Relaxed crystal structures

V2N (P-31m), relaxed in PBEsol:
{"group": "P-31m", "cell": {"a": 4.849, "c": 4.492}, "sites": [["V", "6k", 0.3356, 0, 0.2472], ["N", "1a", 0, 0, 0], ["N", "2d", "1/3", "2/3", 0.5]]}
